Relaxed point defects in Li3TaO4 (P2/c)

Each is one defect in a periodic cell, named by the atoms that it adds and removes. Nearby atoms may have rearranged, and its site needn't be the most stable one. Unless it was free, the lattice is the bulk crystal's, which may come from another functional.

O in place of one Li atom (Li35O49Ta12, charge +3), loosely relaxed in r2SCAN:
96
Lattice="6.0066 -5.9832 0.0025 6.0066 5.9832 0.0025 -2.9902 0 12.416" pbc="T T T"
Li 9.844 -0.733 0.77
O 5.204 -5.152 0.895
O 2.348 -2.33 0.936
O 8.394 -2.329 0.922
Li 3.804 -0.756 0.943
Ta 3.948 2.249 0.902
Li 6.484 5.25 0.89
Ta 3.958 -3.689 1.014
Li 6.525 -0.761 1.022
O 5.185 0.819 1.008
Li 6.75 2.274 0.993
Li 6.76 -3.759 1.067
O 5.21 -2.302 1.112
O 8.414 0.791 1.145
O 5.189 3.657 1.086
O 2.314 0.856 1.155
O 3.634 -3.788 2.995
Li 8.081 -2.284 2.99
O 6.967 -0.682 3.043
O 3.7 2.167 3.035
O 5.261 -5.817 3.101
Li 5.26 -2.111 3.104
O 0.385 -0.612 3.052
Li 5.265 0.579 3.101
Ta 2.386 0.792 3.124
Ta 8.144 0.791 3.083
Li 5.259 3.571 3.102
O 6.895 -3.789 3.21
Li 2.443 -2.284 3.214
O 3.559 -0.682 3.162
O 10.136 -0.613 3.155
O 6.827 2.169 3.171
Li 3.765 -3.757 5.14
O 5.313 -2.304 5.093
O 2.113 0.794 5.06
O 8.215 0.855 5.05
O 5.336 3.653 5.119
Ta 6.561 -3.69 5.192
Li 3.998 -0.761 5.183
O 5.34 0.819 5.195
Li 3.774 2.272 5.216
O 5.328 -5.159 5.311
O 2.128 -2.328 5.28
O 8.177 -2.33 5.27
Li 6.72 -0.756 5.263
Ta 6.577 2.245 5.304
Li 4.043 5.248 5.316
Li 0.679 -0.732 5.434
O 0.842 2.33 7.135
O 3.712 -0.815 7.187
Li 8.382 0.744 7.212
Li 2.327 0.761 7.195
O 6.845 2.307 7.188
O 3.707 5.155 7.226
Li 5.015 -5.204 7.319
O 3.69 -3.671 7.293
Ta 2.481 -2.223 7.271
Li 5.283 -2.242 7.35
O 6.857 -0.84 7.331
Li 4.993 0.726 7.258
O 3.691 2.307 7.28
Ta 2.455 3.736 7.259
O 0.848 -0.855 7.366
Li 5.264 3.74 7.427
O 2.184 -2.151 9.217
O 2.157 3.822 9.204
Li 3.766 -3.956 9.311
Li 3.765 -0.616 9.31
Ta 0.77 -0.52 9.334
Ta 6.759 -0.528 9.287
O -0.667 0.696 9.271
O 5.332 0.694 9.258
Li 3.767 2.003 9.311
Li 0.756 2.276 9.305
Li 6.776 2.274 9.318
Li 3.764 5.351 9.314
O 5.347 -2.152 9.404
O 2.2 0.696 9.361
O 8.195 0.696 9.352
O 5.378 3.821 9.418
Li 2.272 3.741 11.194
Li 2.505 -5.2 11.304
O 3.838 -3.667 11.329
Li 2.247 -2.239 11.267
Ta 5.054 -2.223 11.349
O 6.683 -0.853 11.256
O 0.677 -0.84 11.29
O 3.843 2.307 11.343
O 3.82 -0.815 11.433
Li -0.852 0.743 11.403
Li 2.541 0.726 11.361
Li 5.206 0.76 11.427
O 0.689 2.307 11.433
Ta 5.08 3.736 11.363
O 3.828 5.153 11.397
O 6.692 2.322 11.486

O in place of one Li atom (Li35O49Ta12, charge -1), loosely relaxed in r2SCAN:
96
Lattice="6.0066 -5.9832 0.0025 6.0066 5.9832 0.0025 -2.9902 0 12.416" pbc="T T T"
O 10.873 0.533 0.463
O 2.378 -2.346 0.948
O 8.352 -2.324 0.938
Li 9.699 -0.858 1.018
Li 3.837 -0.758 0.973
O 5.202 0.827 0.99
Ta 3.945 -3.75 1.096
O 5.168 -2.298 1.081
Li 0.482 -0.739 1.084
Li 6.518 -0.713 1.05
Ta 3.957 2.25 1.081
O 5.184 3.683 1.112
O 2.363 0.836 1.159
O 8.303 0.836 1.163
Li 6.773 2.255 1.195
Li 6.849 -3.566 1.293
O 5.531 -4.906 1.682
O 3.51 -3.755 3.025
O 3.692 2.153 3.025
Li 2.25 -2.268 3.137
Li 5.25 -1.95 3.134
O 0.929 -0.808 3.095
O 6.8 -0.66 3.077
Ta 2.224 0.517 3.118
Ta 8.275 0.539 3.131
Li 5.256 0.665 3.134
Li 5.252 4.141 3.131
Li 8.294 -2.26 3.233
O 9.603 -0.76 3.184
O 3.717 -0.648 3.193
O 6.797 2.146 3.239
O 6.988 -3.75 3.272
Li 3.745 -3.744 5.057
O 5.314 -2.319 5.13
O 2.156 0.817 5.105
O 8.171 0.846 5.099
Li 3.73 2.25 5.076
Ta 6.54 -3.762 5.173
Li 3.996 -0.735 5.193
Li 10.036 -0.701 5.181
Ta 6.549 2.265 5.18
O 5.315 3.691 5.155
O 5.31 -5.159 5.322
O 2.148 -2.327 5.297
O 8.168 -2.312 5.311
Li 6.677 -0.753 5.271
Li 0.665 -0.74 5.257
O 5.309 0.836 5.267
O 3.689 -0.833 7.211
Li 2.322 0.742 7.151
Li 8.338 0.754 7.159
O 0.868 2.325 7.155
O 6.856 2.326 7.169
Ta 2.455 3.722 7.245
O 3.692 5.156 7.225
O 3.689 -3.676 7.322
Ta 2.443 -2.267 7.252
Li 5.274 -2.26 7.326
O 6.834 -0.853 7.347
Li -0.996 0.744 7.262
Li 5.005 0.757 7.251
O 3.694 2.304 7.321
Li 5.28 3.738 7.345
O 0.843 -0.846 7.366
O 2.158 -2.155 9.231
O 2.151 3.819 9.223
Li 3.817 -3.952 9.289
Li 3.752 -0.657 9.323
Ta 6.761 -0.551 9.308
Ta 0.759 -0.541 9.334
O -0.671 0.688 9.259
O 5.325 0.679 9.266
Li 3.751 1.996 9.328
Li 0.769 2.27 9.309
Li 6.766 2.273 9.334
Li 3.78 5.303 9.297
O 5.339 -2.185 9.399
O 2.193 0.687 9.38
O 8.192 0.676 9.35
O 5.362 3.83 9.426
Li 2.677 -5.232 11.213
O 6.636 -0.893 11.246
O 3.827 -3.697 11.312
Li 2.224 -2.262 11.324
O 0.679 -0.824 11.293
O 3.816 2.309 11.336
Li 2.236 3.745 11.322
Ta 5.067 -2.28 11.38
O 3.824 -0.845 11.436
Li 2.495 0.751 11.405
Ta 5.081 3.705 11.404
O 3.859 5.164 11.437
Li -0.772 0.733 11.527
Li 5.2 0.742 11.5
O 0.655 2.308 11.504
O 6.643 2.366 11.493

O in place of one Li atom (Li35O49Ta12, charge -3), loosely relaxed in r2SCAN:
96
Lattice="6.0066 -5.9832 0.0025 6.0066 5.9832 0.0025 -2.9902 0 12.416" pbc="T T T"
O 5.587 -4.916 0.525
Li 9.845 -0.866 0.753
O 2.338 -2.293 0.943
O 8.359 -2.31 0.916
Li 3.878 -0.864 1.015
Li 0.525 -0.557 0.971
O 5.211 0.827 0.97
Ta 4.057 -4.011 1.123
Li 6.612 -0.61 1.076
O 2.37 0.849 1.139
O 8.206 0.919 1.099
Ta 3.975 2.244 1.059
O 5.177 3.7 1.058
Li 6.779 -3.643 1.189
O 5.16 -2.378 1.153
Li 6.819 2.266 1.26
O 10.22 0.249 2.174
Li 8.012 -2.215 2.948
Li 2.2 -2.287 2.995
O 0.919 -0.746 3.001
O 6.89 -0.635 3.008
O 3.676 2.125 2.982
Li 5.083 4.762 2.969
O 3.537 -3.627 3.062
Li 5.09 -2.087 3.095
Ta 2.261 0.532 3.127
Li 5.364 0.609 3.115
O 6.924 -3.798 3.244
O 3.737 -0.644 3.194
Ta 8.52 0.458 3.151
O 6.857 2.101 3.241
O 9.338 -1.149 3.789
Li 3.715 3.116 4.56
Li 3.721 -3.671 5.021
O 5.315 -2.346 5.133
O 2.099 0.755 5.094
O 8.252 0.904 5.122
Ta 6.588 2.215 5.127
Ta 6.542 -3.795 5.177
Li 6.769 -0.796 5.182
Li 4.041 -0.716 5.189
O 5.395 3.693 5.242
O 2.164 -2.301 5.31
Li 0.703 -0.779 5.255
O 5.41 0.753 5.264
O 5.31 -5.191 5.367
O 8.056 -2.433 5.432
Li 4.091 5.358 5.404
Li 2.34 0.704 7.124
Li 8.368 0.734 7.141
Ta 2.447 -2.284 7.241
O 3.703 -0.84 7.212
Li 5.009 0.76 7.213
O 0.818 2.247 7.221
O 6.908 2.304 7.173
O 3.728 -3.67 7.335
Li 5.289 -2.249 7.32
Li -0.87 0.829 7.316
Ta 2.452 3.628 7.31
Li 5.312 3.684 7.339
O 3.685 5.083 7.272
O 0.869 -0.852 7.384
O 6.859 -0.873 7.364
O 3.7 2.245 7.424
O 2.192 -2.174 9.231
Li 3.807 -3.99 9.26
Li 3.762 -0.672 9.306
Ta 6.775 -0.529 9.294
O -0.641 0.657 9.28
O 5.344 0.687 9.261
O 8.227 0.677 9.32
Li 0.769 2.228 9.348
Li 6.777 2.285 9.331
O 2.128 3.794 9.266
Li 3.828 5.261 9.323
O 5.381 -2.127 9.381
Ta 0.781 -0.596 9.359
O 2.213 0.651 9.42
Li 3.795 1.952 9.367
O 5.422 3.802 9.433
O 3.899 -3.643 11.144
Li 2.653 -5.19 11.191
O 0.716 -0.867 11.319
O 6.696 -0.847 11.261
O 3.82 2.308 11.311
Li 2.299 3.723 11.288
Li 2.234 -2.331 11.44
Ta 5.097 -2.252 11.353
O 3.847 -0.825 11.438
Li 2.533 0.733 11.412
O 3.876 5.133 11.359
Li -0.806 0.737 11.513
Li 5.184 0.786 11.531
O 0.667 2.316 11.481
O 6.644 2.285 11.513
Ta 5.119 3.678 11.477

O in place of one Li atom (Li35O49Ta12, charge +2, atomic moments summing to 0.9 μB), loosely relaxed in r2SCAN:
96
Lattice="6.0066 -5.9832 0.0025 6.0066 5.9832 0.0025 -2.9902 0 12.416" pbc="T T T"
O 5.206 -5.162 0.888
O 8.386 -2.356 0.896
O 2.335 -2.302 0.95
Li 3.804 -0.785 0.918
Li 9.843 -0.738 0.92
Ta 3.979 2.253 0.896
Ta 3.977 -3.765 1.038
Li 6.467 -0.737 1.007
O 5.187 0.813 0.968
Li 6.455 5.282 0.959
Li 6.756 -3.764 1.084
O 5.192 -2.323 1.102
O 8.359 0.834 1.128
Li 6.796 2.273 1.115
O 5.193 3.666 1.088
O 2.336 0.846 1.153
Li 8.174 -2.18 2.845
O 3.609 -3.82 3.001
O 6.807 -0.654 3.027
O 3.759 2.15 3.009
Li 2.342 -2.344 3.077
Li 5.233 -1.99 3.067
Ta 8.264 0.567 3.089
Li 5.337 0.689 3.068
Ta 2.444 0.756 3.105
Li 5.062 3.804 3.12
O 7.008 -3.699 3.183
O 9.567 -0.815 3.156
O 3.594 -0.711 3.172
O 0.576 -0.488 3.229
O 6.845 2.161 3.2
O 5.49 -5.648 3.524
O 5.453 -5.34 4.894
Li 3.701 -3.653 5.015
Ta 6.771 -3.511 5.12
O 5.319 -2.348 5.076
O 8.185 0.843 5.07
O 2.188 0.888 5.066
O 5.314 3.654 5.125
Li 3.987 -0.768 5.196
O 5.329 0.827 5.229
Li 3.831 2.203 5.249
Ta 6.587 2.257 5.181
Li 3.84 5.047 5.155
O 2.151 -2.302 5.27
O 8.194 -2.237 5.288
Li 6.683 -0.647 5.305
Li 0.79 -0.828 5.392
O 0.841 2.289 7.068
O 6.879 2.318 7.14
O 3.721 -3.693 7.249
O 3.706 -0.843 7.187
Li 2.313 0.738 7.192
Li 4.998 0.737 7.245
Li 8.349 0.753 7.161
O 3.706 5.146 7.196
Ta 2.471 -2.269 7.262
O 0.845 -0.841 7.346
O 3.676 2.305 7.294
Li 5.282 -2.28 7.353
O 6.86 -0.876 7.359
Li -0.997 0.749 7.36
Ta 2.464 3.743 7.361
Li 5.298 3.724 7.369
O 2.181 -2.172 9.207
O 5.321 0.707 9.249
Li 3.752 -3.973 9.32
Ta 0.762 -0.554 9.327
Li 3.749 -0.638 9.292
Ta 6.735 -0.506 9.325
O -0.665 0.688 9.268
Li 3.778 1.989 9.339
Li 6.761 2.289 9.326
O 2.176 3.815 9.253
O 5.369 -2.156 9.4
O 2.191 0.68 9.356
O 8.194 0.684 9.354
Li 0.749 2.244 9.365
O 5.371 3.826 9.42
Li 3.783 5.359 9.374
Li 2.502 -5.208 11.349
O 3.842 -3.673 11.31
Li 2.23 -2.262 11.295
O 0.683 -0.837 11.283
O 6.672 -0.842 11.271
O 3.832 2.313 11.34
Li 2.283 3.781 11.261
Ta 5.042 -2.228 11.355
O 3.812 -0.822 11.42
Li -0.852 0.73 11.427
Li 2.536 0.73 11.353
O 0.694 2.315 11.421
Ta 5.08 3.726 11.401
O 3.828 5.159 11.419
Li 5.188 0.767 11.496
O 6.664 2.333 11.495

O in place of one Li atom (Li35O49Ta12, charge -2, atomic moments summing to 0.9 μB), loosely relaxed in r2SCAN:
96
Lattice="6.0066 -5.9832 0.0025 6.0066 5.9832 0.0025 -2.9902 0 12.416" pbc="T T T"
O 5.385 -5.048 0.668
Li 9.962 -0.79 0.769
O 2.363 -2.288 0.927
O 8.382 -2.307 0.921
Li 3.859 -0.813 0.98
Li 6.558 -0.652 1.042
Li 0.547 -0.639 1.01
O 5.209 0.821 0.957
Ta 3.983 2.247 1.045
Ta 4.002 -3.877 1.104
Li 6.77 -3.753 1.103
O 5.172 -2.351 1.101
O 2.346 0.857 1.13
O 8.288 0.926 1.11
O 5.217 3.671 1.058
Li 6.823 2.263 1.215
O 10.207 -0.008 2.444
Li 8.006 -2.251 2.875
O 3.569 -3.648 3.017
Li 2.237 -2.271 3.029
O 0.949 -0.774 3.011
O 6.869 -0.64 2.983
O 3.696 2.124 2.97
Li 5.163 -2.028 3.089
Ta 2.26 0.532 3.119
Ta 8.444 0.471 3.147
Li 5.333 0.632 3.108
Li 5.207 4.447 3.063
O 6.919 -3.802 3.226
O 3.741 -0.641 3.173
O 6.894 2.09 3.224
O 9.29 -1.201 3.801
Li 3.704 2.953 4.65
Li 3.746 -3.675 5.017
O 5.317 -2.33 5.117
O 2.117 0.787 5.083
O 8.251 0.891 5.1
Ta 6.59 2.23 5.135
Ta 6.545 -3.779 5.165
Li 6.728 -0.795 5.241
Li 4.034 -0.708 5.179
O 5.4 3.705 5.162
O 2.179 -2.31 5.297
Li 0.711 -0.755 5.258
O 5.404 0.777 5.251
O 5.311 -5.166 5.365
O 8.06 -2.386 5.414
Li 10.102 -0.605 5.39
Li 2.349 0.733 7.119
Ta 2.457 -2.267 7.242
O 3.708 -0.827 7.205
Li 8.37 0.743 7.157
Li 5.016 0.771 7.218
O 0.832 2.274 7.2
O 6.896 2.31 7.152
O 3.719 -3.667 7.339
Li 5.29 -2.251 7.328
Li -0.898 0.84 7.313
Ta 2.448 3.654 7.311
Li 5.305 3.709 7.345
O 3.688 5.107 7.261
O 6.849 -0.855 7.366
O 0.869 -0.849 7.367
O 3.709 2.278 7.394
O 2.188 -2.164 9.229
Li 3.79 -3.957 9.3
Li 3.767 -0.662 9.31
Ta 0.784 -0.566 9.335
Ta 6.772 -0.532 9.303
O -0.645 0.677 9.283
O 5.343 0.691 9.268
Li 0.761 2.25 9.346
Li 6.779 2.289 9.318
O 2.135 3.808 9.265
Li 3.811 5.305 9.32
O 5.364 -2.139 9.403
O 2.214 0.669 9.402
O 8.217 0.687 9.35
Li 3.791 1.963 9.352
O 5.413 3.817 9.424
Li 2.606 -5.193 11.264
O 3.87 -3.654 11.255
O 0.707 -0.843 11.301
O 6.699 -0.843 11.27
O 3.836 2.31 11.312
Li 2.293 3.713 11.278
Li 2.232 -2.291 11.376
Ta 5.093 -2.24 11.373
O 3.847 -0.819 11.44
Li 2.53 0.74 11.396
Ta 5.107 3.705 11.433
O 3.864 5.155 11.384
Li -0.788 0.742 11.486
Li 5.202 0.782 11.513
O 0.665 2.326 11.477
O 6.66 2.322 11.504

O in place of one Ta atom (Li36O49Ta11, charge +1, atomic moments summing to 1.6 μB), loosely relaxed in r2SCAN:
96
Lattice="6.0066 -5.9832 0.0025 6.0066 5.9832 0.0025 -2.9902 0 12.416" pbc="T T T"
Li 6.749 -3.769 0.946
O 2.355 -2.318 0.928
O 8.353 -2.309 0.93
Li 3.84 -0.75 0.923
Li 9.848 -0.745 0.934
O 5.19 -5.152 0.969
Ta 3.938 -3.724 1.022
Li 6.528 -0.755 1.029
Li 0.527 -0.748 1.029
O 5.181 0.829 1.005
O 5.19 -2.314 1.069
O 8.344 0.83 1.143
O 2.316 0.86 1.147
Ta 3.945 2.272 1.063
Li 6.771 2.257 1.133
O 5.191 3.683 1.102
Li 5.286 -5.3 3.018
O 3.663 -3.823 2.995
Li 5.322 -2.064 3.039
O 3.657 2.166 3.017
O 6.87 -3.845 3.071
Li 2.254 -2.27 3.095
O 0.81 -0.676 3.087
O 6.832 -0.714 3.084
Ta 2.251 0.545 3.134
Ta 8.258 0.528 3.1
Li 5.262 0.63 3.107
Li 5.273 3.997 3.108
Li 8.204 -2.322 3.206
O 3.698 -0.698 3.184
O 9.717 -0.666 3.204
O 6.87 2.145 3.213
Li 3.588 -3.73 5.045
O 6.051 -3.731 5.09
O 5.297 -2.611 5.094
O 2.307 0.772 5.065
O 8.178 0.837 5.077
Li 3.713 2.241 5.082
O 5.336 3.682 5.124
Li 3.892 5.022 5.137
O 5.295 -4.861 5.167
Li 3.864 -0.518 5.22
O 5.333 0.808 5.228
Ta 6.562 2.25 5.179
O 2.166 -2.328 5.274
O 8.277 -2.252 5.302
Li 6.768 -0.782 5.283
Li 0.772 -0.732 5.255
Li 8.38 0.738 7.149
Li 2.276 0.767 7.085
O 6.875 2.325 7.142
Ta 2.466 -2.261 7.241
O 3.726 -0.848 7.166
Li 5.02 0.738 7.244
O 3.703 5.145 7.15
O 3.716 -3.674 7.298
O 6.843 -0.874 7.34
O 0.855 -0.82 7.328
Li -0.857 0.89 7.287
O 0.881 2.301 7.258
O 3.711 2.292 7.305
Ta 2.464 3.69 7.265
Li 5.293 3.75 7.321
Li 5.307 -2.314 7.42
O 2.17 -2.149 9.203
O 5.34 0.684 9.25
O 2.165 3.802 9.223
Li 3.761 -3.989 9.33
Li 3.762 -0.637 9.313
Ta 0.772 -0.538 9.308
Ta 6.766 -0.544 9.304
O -0.655 0.702 9.259
Li 3.774 1.987 9.318
Li 6.761 2.277 9.295
Li 3.782 5.347 9.325
O 5.383 -2.173 9.419
O 2.197 0.696 9.384
O 8.212 0.669 9.352
O 5.365 3.842 9.403
Li 0.801 2.256 9.527
O 3.84 -3.667 11.326
Li 2.249 -2.247 11.279
O 0.679 -0.839 11.274
O 6.689 -0.835 11.275
O 3.833 2.313 11.33
Li 2.256 3.748 11.318
Ta 5.082 -2.236 11.387
O 3.83 -0.82 11.423
Li 8.503 0.732 11.376
Li 2.51 0.753 11.406
Ta 5.07 3.729 11.372
O 3.832 5.158 11.421
Li -0.81 0.748 11.47
Li 5.189 0.756 11.466
O 0.669 2.324 11.503
O 6.664 2.321 11.476

O in place of one Ta atom (Li36O49Ta11, charge -1), loosely relaxed in r2SCAN:
96
Lattice="6.0066 -5.9832 0.0025 6.0066 5.9832 0.0025 -2.9902 0 12.416" pbc="T T T"
O 2.334 -2.311 0.925
O 8.341 -2.311 0.948
Li 9.88 -0.779 0.949
Li 3.746 -0.683 0.874
O 5.22 -5.138 1.013
Ta 3.96 -3.717 1.041
Li 6.472 -0.752 1.034
Li 0.595 -0.699 0.97
O 2.388 0.846 0.983
O 5.193 0.811 1.021
O 5.133 -2.255 1.127
O 8.352 0.859 1.148
Ta 3.888 2.202 1.124
Li 6.723 2.279 1.134
O 5.188 3.68 1.053
Li 6.889 -3.876 1.266
O 3.651 -3.816 3.004
O 1.148 -0.687 3.036
O 3.796 2.298 3.004
Li 5.285 -5.243 3.114
Li 2.261 -2.387 3.115
Li 8.256 -2.362 3.106
Li 5.504 -2.183 3.126
O 3.381 -0.677 3.148
O 6.805 -0.667 3.056
O 2.257 0.09 3.082
Ta 8.256 0.53 3.11
Li 5.202 0.721 3.103
Li 5 3.809 3.093
O 6.717 -3.687 3.205
O 9.711 -0.666 3.158
O 6.871 2.171 3.204
Li 3.619 2.108 4.947
Ta 6.635 -3.792 5.087
Li 3.8 -3.707 5.086
O 8.167 0.86 5.067
O 5.383 3.73 5.08
O 5.323 -5.179 5.189
O 5.33 -2.312 5.159
Li 3.863 -0.673 5.233
O 2.122 0.842 5.231
O 5.287 0.851 5.195
Ta 6.555 2.263 5.165
Li 4.039 5.23 5.179
O 2.176 -2.308 5.281
O 8.181 -2.313 5.266
Li 6.625 -0.783 5.264
Li 0.762 -0.681 5.335
Li 8.34 0.721 7.13
O 6.852 2.322 7.128
Li 5.027 -5.222 7.217
Li 5.31 -2.26 7.247
O 3.688 -0.83 7.225
Li 2.322 0.775 7.223
Li 5.013 0.759 7.244
O 0.864 2.348 7.165
Ta 2.437 3.705 7.225
O 3.695 5.148 7.188
O 3.686 -3.689 7.303
Ta 2.461 -2.267 7.253
O 6.851 -0.821 7.342
O 3.706 2.313 7.327
Li 5.26 3.741 7.338
O 0.838 -0.859 7.36
O 2.157 -2.174 9.214
O 2.161 3.839 9.212
Li 3.759 -3.986 9.309
Li 3.782 -0.664 9.336
Ta 6.765 -0.551 9.313
Ta 0.757 -0.544 9.314
O -0.677 0.676 9.253
O 5.335 0.688 9.256
Li 3.764 1.996 9.318
Li 0.756 2.297 9.308
Li 6.765 2.257 9.316
Li 3.739 5.319 9.291
O 5.36 -2.145 9.417
O 2.192 0.676 9.372
O 8.192 0.69 9.375
O 5.365 3.809 9.411
O 3.818 -3.672 11.302
Li 2.262 -2.242 11.291
O 0.679 -0.858 11.268
O 6.675 -0.824 11.287
O 3.835 2.295 11.322
Li 2.506 -5.222 11.381
Ta 5.082 -2.28 11.403
O 3.826 -0.836 11.44
Li -0.811 0.769 11.401
Li 2.496 0.761 11.41
Li 2.213 3.724 11.368
Ta 5.063 3.717 11.373
O 3.832 5.152 11.402
Li 5.187 0.723 11.498
O 0.65 2.343 11.464
O 6.676 2.321 11.498

O in place of one Ta atom (Li36O49Ta11, charge -3), loosely relaxed in r2SCAN:
96
Lattice="6.0066 -5.9832 0.0025 6.0066 5.9832 0.0025 -2.9902 0 12.416" pbc="T T T"
O 5.169 -5.172 0.927
O 2.339 -2.336 0.916
O 8.386 -2.298 0.904
Ta 3.946 -3.731 1.013
O 5.189 -2.324 1.044
Li 6.509 -0.773 1.037
Li 9.839 -0.767 0.951
O 5.233 0.841 0.994
Li 6.829 -3.796 1.052
Li 0.499 -0.745 1.062
Li 3.771 -0.73 1.1
O 2.409 0.847 1.069
O 8.327 0.824 1.127
Ta 3.928 2.221 1.072
O 5.185 3.676 1.09
Li 6.758 2.27 1.161
O 6.886 -3.863 2.95
O 3.637 -3.818 2.954
O 3.668 2.199 3.02
Li 5.544 -2.356 3.117
Li 2.3 -2.162 3.089
O 0.777 -0.673 3.062
O 6.841 -0.734 3.06
O 3.629 -0.646 3.083
Li 5.189 0.514 3.126
Ta 8.255 0.52 3.099
Li 5.235 4.047 3.11
Li 5.333 -5.167 3.173
O 9.717 -0.646 3.167
Ta 2.126 0.669 3.206
O 6.869 2.154 3.201
Li 8.136 -2.389 3.342
Li 3.668 -3.718 4.982
O 5.191 -2.504 5.039
O 5.154 -5.004 5.126
Li 3.791 -0.649 5.093
O 2.312 0.689 5.079
O 8.18 0.86 5.052
Li 3.669 2.235 5.101
O 5.346 3.698 5.106
Li 9.824 -0.875 5.244
O 5.335 0.802 5.202
Ta 6.55 2.251 5.162
O 2.167 -2.332 5.273
O 8.33 -2.182 5.302
Li 6.679 -0.957 5.251
Li 0.67 -0.607 5.252
O 5.863 -3.749 5.5
Li 2.23 0.83 7.025
Li 8.404 0.693 7.116
O 6.872 2.327 7.122
Li 5.044 -5.203 7.167
Li 5.431 -2.566 7.238
Ta 2.476 -2.252 7.23
O 3.686 -0.822 7.194
Li 5.004 0.702 7.216
Ta 2.405 3.623 7.18
O 3.693 -3.683 7.336
O 0.845 -0.814 7.34
O 6.838 -0.845 7.327
O 3.781 2.304 7.277
Li 5.22 3.783 7.32
O 3.719 5.17 7.257
O 1.061 2.343 7.541
O 2.16 -2.158 9.2
Li 3.744 5.308 9.22
Li 3.78 -3.997 9.313
Li 3.796 -0.654 9.283
Ta 6.817 -0.562 9.275
Ta 0.774 -0.522 9.304
O -0.665 0.684 9.297
O 5.344 0.672 9.25
Li 3.799 1.978 9.275
Li 6.759 2.26 9.268
O 2.226 3.952 9.3
O 5.377 -2.155 9.415
O 8.183 0.742 9.373
Li 0.891 2.323 9.407
O 5.385 3.823 9.409
O 2.236 0.65 9.453
O 3.849 -3.672 11.319
Li 2.247 -2.234 11.289
O 0.68 -0.86 11.274
O 6.671 -0.814 11.282
O 3.84 2.312 11.309
Li 2.243 3.767 11.316
Ta 5.099 -2.245 11.37
O 3.832 -0.833 11.434
Li 2.541 0.749 11.415
Li 5.216 0.742 11.43
Li 8.525 0.745 11.365
Ta 5.072 3.741 11.364
Li -0.772 0.742 11.482
O 0.692 2.343 11.478
O 6.654 2.319 11.466
O 3.838 5.17 11.451

O in place of one Ta atom (Li36O49Ta11, charge -5), loosely relaxed in r2SCAN:
96
Lattice="6.0066 -5.9832 0.0025 6.0066 5.9832 0.0025 -2.9902 0 12.416" pbc="T T T"
O 5.221 -5.153 0.922
O 2.364 -2.32 0.928
O 8.397 -2.285 0.911
Ta 3.971 -3.742 1.039
O 5.207 -2.307 1.023
Li 9.794 -0.738 1.024
O 5.265 0.846 1
O 2.42 0.884 1.034
Li 6.833 -3.757 1.064
Li 0.496 -0.746 1.05
Li 3.827 -0.734 1.088
Li 6.644 -0.741 1.12
Ta 3.955 2.22 1.07
O 5.219 3.666 1.065
O 8.406 0.883 1.224
Li 6.84 2.202 1.27
O 3.737 -3.767 2.99
O 6.916 -3.832 2.954
O 0.814 -0.675 3
O 6.994 -0.663 3.034
O 9.765 -0.732 3.01
O 3.63 -0.588 3.015
O 3.668 2.227 2.997
Li 2.33 -2.157 3.127
Li 5.278 4.062 3.091
Li 5.412 -5.163 3.183
Li 8.211 -2.307 3.234
Li 5.281 0.428 3.15
Ta 2.143 0.675 3.201
Li 5.681 -2.309 3.35
O 6.969 2.203 3.264
Ta 8.463 0.558 3.353
Li 4.169 -3.405 4.944
Li 3.951 -0.666 5.043
O 5.334 -5.217 5.088
O 5.213 -1.999 5.119
O 2.272 0.668 5.067
O 9.842 0.761 5.127
Li 3.645 2.243 5.06
O 5.341 3.75 5.08
Li 6.664 -0.948 5.205
Li 0.65 -0.68 5.222
O 7.694 0.665 5.178
O 5.108 0.99 5.21
Ta 6.488 2.257 5.196
O 2.169 -2.348 5.302
O 8.392 -2.209 5.274
Li 3.97 4.938 5.339
Li 8.742 0.66 6.85
Li 5.416 -2.305 6.934
Li 2.221 0.798 6.99
Li -0.575 1.095 7.021
Ta 2.329 3.597 7.141
Ta 2.488 -2.251 7.224
Li 4.915 0.718 7.214
O 6.812 2.426 7.168
O 3.62 -0.76 7.284
O 3.672 2.258 7.342
O 3.688 5.036 7.325
O 3.749 -3.626 7.378
O 6.834 -0.864 7.358
O 0.839 -0.773 7.364
O 0.891 2.328 7.373
Li 5.183 3.758 7.393
O 2.142 -2.153 9.225
Li 3.746 5.284 9.219
Li 3.813 -4.003 9.304
Li 3.796 -0.65 9.291
Ta 6.83 -0.554 9.273
Ta 0.777 -0.524 9.308
O -0.657 0.694 9.337
O 5.355 0.684 9.26
Li 3.746 1.993 9.299
Li 0.799 2.336 9.325
Li 6.769 2.273 9.251
O 2.153 3.879 9.305
O 5.363 -2.124 9.443
O 8.212 0.722 9.414
O 5.377 3.831 9.432
O 2.213 0.676 9.48
O 3.855 -3.653 11.322
Li 2.252 -2.224 11.323
O 0.684 -0.863 11.296
O 6.68 -0.802 11.299
O 3.861 2.301 11.315
Li 2.233 3.752 11.317
Li 2.53 -5.237 11.373
Ta 5.109 -2.226 11.385
Li 2.572 0.747 11.433
Ta 5.084 3.738 11.395
O 3.852 -0.8 11.454
Li -0.761 0.758 11.481
Li 5.255 0.754 11.451
O 6.661 2.318 11.478
O 0.695 2.359 11.475
O 3.839 5.162 11.453
